Relaxed surfaces of Pd3S2 (R32)

Miller indices refer to the conventional cell with roughly a = 6.2 Å, c = 7.9 Å. A slab's termination, or an adsorbate's site, needn't be the most stable one. Unless it was free, the lattice is the bulk crystal's, which may come from another functional.

A (10-11) slab (6 Pd and 4 S atoms), relaxed in r2SCAN:
10
Lattice="4.413 0 0 -0.1001 4.4118 0 0 0 20.9653" pbc="T T F"
S 0.863 3.465 7.219
Pd 0.033 1.258 7.269
Pd 3.083 3.389 8.258
S 3.143 1.167 9.304
Pd 1.005 0.039 9.485
Pd 4.128 1.3 11.48
S 0.795 3.462 11.662
Pd 3.018 3.453 12.707
Pd 0.956 0.355 13.696
S 3.144 1.234 13.747

A (10-11) slab with H added as an adsorbate (1 H, 12 Pd and 8 S atoms), relaxed in r2SCAN with the first 10 atoms held:
21
Lattice="4.3129 4.4118 0 -4.513 4.4118 0 0 0 20.9653" pbc="T T F"
Pd 0.033 1.258 6.019
S 0.863 3.465 5.969
Pd -0.067 5.67 6.019
S 0.763 7.877 5.969
Pd -1.33 3.389 7.008
Pd 3.083 3.389 7.008
S -1.37 5.579 8.054
S 3.043 5.579 8.054
Pd -3.508 4.45 8.235
Pd 0.905 4.45 8.235
S 0.757 3.389 10.349
Pd -0.376 5.579 10.341
S 0.496 7.798 10.281
Pd -0.23 1.209 10.361
Pd 2.848 3.446 11.524
Pd -1.033 3.36 11.834
Pd -3.54 4.194 12.497
S -1.461 5.577 12.534
S -1.061 1.145 12.672
Pd 0.923 5.577 12.784
H 0.936 7.125 13.386

A (10-11) slab with H added as an adsorbate (1 H, 12 Pd and 8 S atoms), relaxed in r2SCAN with the first 10 atoms held:
21
Lattice="4.3129 4.4118 0 -4.513 4.4118 0 0 0 20.9653" pbc="T T F"
Pd 0.033 1.258 6.019
S 0.863 3.465 5.969
Pd -0.067 5.67 6.019
S 0.763 7.877 5.969
Pd -1.33 3.389 7.008
Pd 3.083 3.389 7.008
S -1.37 5.579 8.054
S 3.043 5.579 8.054
Pd -3.508 4.45 8.235
Pd 0.905 4.45 8.235
Pd -0.051 2.2 9.723
Pd -0.126 6.646 9.666
S -3.223 3.973 10.526
S 1.135 3.951 10.57
Pd -1.065 4.428 11.181
Pd 3.341 4.104 11.427
Pd -3.271 5.574 12.221
Pd 1.125 5.577 12.256
S -1.073 6.299 12.651
S -0.963 1.546 13.07
H 3.336 5.171 14.169

A (10-11) slab (12 Pd and 8 S atoms), relaxed in r2SCAN with the first 10 atoms held:
20
Lattice="4.3129 4.4118 0 -4.513 4.4118 0 0 0 20.9653" pbc="T T F"
Pd 0.033 1.258 6.019
S 0.863 3.465 5.969
Pd -0.067 5.67 6.019
S 0.763 7.877 5.969
Pd -1.33 3.389 7.008
Pd 3.083 3.389 7.008
S -1.37 5.579 8.054
S 3.043 5.579 8.054
Pd -3.508 4.45 8.235
Pd 0.905 4.45 8.235
Pd -0.286 1.305 10.233
Pd -0.388 5.717 10.232
S 0.792 3.468 10.416
S 0.693 7.879 10.416
Pd -1.399 3.46 11.46
Pd 3.013 3.457 11.465
Pd 0.853 4.777 12.45
Pd -3.559 4.772 12.453
S -1.371 5.654 12.503
S 3.042 5.652 12.498

A (10-11) slab (12 Pd and 8 S atoms), relaxed in HSE06+D4 with the first 10 atoms held:
20
Lattice="4.3129 4.4118 0 -4.513 4.4118 0 0 0 20.9653" pbc="T T F"
Pd 0.033 1.258 6.019
S 0.863 3.465 5.969
Pd -0.067 5.67 6.019
S 0.763 7.877 5.969
Pd -1.33 3.389 7.008
Pd 3.083 3.389 7.008
S -1.37 5.579 8.054
S 3.043 5.579 8.054
Pd -3.508 4.45 8.235
Pd 0.905 4.45 8.235
Pd -0.297 1.329 10.175
Pd -0.397 5.741 10.175
S 0.774 3.484 10.391
S 0.674 7.896 10.391
Pd -1.389 3.483 11.371
Pd 3.024 3.483 11.371
Pd -3.557 4.779 12.364
Pd 0.856 4.779 12.364
S -1.375 5.655 12.365
S 3.038 5.655 12.365

A (10-11) slab with H added as an adsorbate (1 H, 12 Pd and 8 S atoms), relaxed in HSE06+D4 with the first 10 atoms held:
21
Lattice="4.3129 4.4118 0 -4.513 4.4118 0 0 0 20.9653" pbc="T T F"
Pd 0.033 1.258 6.019
S 0.863 3.465 5.969
Pd -0.067 5.67 6.019
S 0.763 7.877 5.969
Pd -1.33 3.389 7.008
Pd 3.083 3.389 7.008
S -1.37 5.579 8.054
S 3.043 5.579 8.054
Pd -3.508 4.45 8.235
Pd 0.905 4.45 8.235
Pd -0.143 6.681 9.625
Pd -0.054 2.231 9.67
S -3.22 3.974 10.473
S 1.117 3.966 10.518
Pd -1.072 4.428 11.093
Pd 3.339 4.176 11.283
Pd -3.265 5.569 12.116
Pd 1.118 5.613 12.117
S -1.075 6.34 12.436
S -0.958 1.589 12.896
H 3.333 5.228 14.005
